Relaxed point defects in Pb3As2O8 (C2)

Each is one defect in a periodic cell, named by the atoms that it adds and removes. Nearby atoms may have rearranged, and its site needn't be the most stable one. Unless it was free, the lattice is the bulk crystal's, which may come from another functional.

Tl in place of one Pb atom (As10O40Pb14Tl, charge +1), loosely relaxed in r2SCAN:
65
Lattice="3.1776 6.2902 -6.7917 -4.7023 9.4353 0.0233 6.227 6.2902 6.7452" pbc="T T T"
As 1.671 9.387 -5.319
O 2.737 8.061 -5.028
O 2.528 10.763 -4.776
O -2.22 13.979 -4.74
O 0.184 9.097 -4.539
O 0.061 15.515 -4.481
Pb 4.67 9.976 -4.291
Pb -0.168 12.925 -4.194
Tl 3.681 6.919 -2.601
Pb 3.299 13.005 -2.581
Pb -1.473 9.789 -2.497
O 2.904 8.964 -2.279
O -1.73 12.251 -2.162
O 3.055 15.405 -2.202
O 0.663 10.726 -1.97
O 5.391 13.99 -2.045
O 0.635 4.501 -1.93
O 0.93 17.26 -1.946
O 5.118 11.343 -1.731
O 0.397 14.652 -1.655
O 0.307 8.113 -1.601
As 1.516 3.151 -1.361
As 1.47 9.341 -1.383
As 6.221 12.625 -1.439
As 1.644 15.812 -1.357
O 2.662 6.516 -0.554
O 2.699 12.907 -0.286
O -2.121 9.726 -0.158
O 7.481 15.949 -0.199
O 2.716 19.224 -0.223
Pb 9.34 12.595 -0.053
Pb -0.121 6.288 -0.018
Pb 4.744 9.574 0.019
Pb -0.011 12.583 -0.026
Pb 4.77 15.745 0.033
O 2.006 3.421 0.24
O 1.989 9.627 0.201
O 6.635 12.881 0.185
O -2.753 6.571 0.287
O 2.094 16.02 0.254
As 3.172 6.308 1.076
As 3.139 12.621 1.33
As -1.627 9.498 1.444
O -0.451 14.464 1.448
As 3.163 18.913 1.384
O 4.229 11.326 1.598
O 4.279 17.633 1.629
O 4.043 7.658 1.654
O -0.576 8.181 1.697
O 1.727 6.047 1.944
O 4.003 13.96 1.949
O -0.722 10.851 1.962
O 6.387 9.134 2.141
O 1.665 12.278 2.118
Pb 1.388 9.834 2.516
Pb 6.083 12.929 2.533
Pb 1.348 16.115 2.51
Pb 4.809 9.787 4.275
Pb 0.104 12.96 4.263
O 4.507 6.005 4.543
O 4.482 12.23 4.612
O 2.19 13.95 4.82
O 6.647 8.147 5.146
O 1.914 11.302 5.168
As 3.02 12.584 5.419

Tl in place of one Pb atom (As10O40Pb14Tl, atomic moments summing to 0.8 μB), relaxed in r2SCAN:
65
Lattice="3.1776 6.2902 -6.7917 -4.7023 9.4353 0.0233 6.227 6.2902 6.7452" pbc="T T T"
As 1.655 9.453 -5.426
O 2.756 8.16 -5.177
O 2.518 10.805 -4.838
O -2.204 13.969 -4.807
O 0.202 9.121 -4.597
O 0.173 15.44 -4.619
Pb 4.589 9.821 -4.267
Pb -0.13 13.005 -4.224
Tl 3.392 6.751 -2.569
Pb -1.42 9.843 -2.561
Pb 3.316 12.972 -2.56
O 2.975 9.117 -2.211
O -1.722 12.272 -2.18
O 3.021 15.406 -2.198
O 0.665 4.521 -1.956
O 0.67 10.8 -1.984
O 5.389 13.953 -1.985
O 0.785 17.16 -1.963
O 0.397 8.164 -1.63
O 5.122 11.315 -1.628
O 0.439 14.5 -1.629
As 1.529 3.165 -1.371
As 1.512 9.437 -1.383
As 6.239 12.593 -1.392
As 1.572 15.765 -1.374
O 2.63 6.582 -0.285
O 2.714 12.888 -0.256
O -1.999 9.753 -0.249
O 2.696 19.182 -0.249
Pb -0.003 0.028 -0.002
Pb 0.002 6.319 -0.026
Pb 4.712 9.479 -0.031
Pb 0.012 12.619 -0.017
Pb 4.717 15.756 -0.021
O 2.006 3.446 0.231
O 1.98 9.736 0.217
O 6.711 12.885 0.21
O 2.031 16.022 0.239
O -2.715 6.605 0.265
As 3.165 6.298 1.305
As 3.185 12.594 1.348
As -1.535 9.469 1.355
As 3.174 18.891 1.353
O -0.439 8.181 1.613
O 4.285 11.304 1.591
O -0.417 14.459 1.563
O 4.29 17.615 1.59
O 4.034 7.655 1.879
O -0.673 10.824 1.944
O 4.045 13.948 1.941
O 1.735 5.973 2.176
O 6.427 9.115 2.158
O 1.726 12.266 2.169
Pb 1.402 9.824 2.524
Pb 6.134 12.981 2.529
Pb 1.391 16.106 2.523
Pb 4.828 9.827 4.199
Pb 0.122 12.954 4.238
O 4.505 5.966 4.562
O 4.503 12.26 4.581
O 2.196 13.952 4.806
O 6.65 8.17 5.134
O 1.94 11.315 5.166
As 3.05 12.599 5.407
O 4.235 9.74 6.508
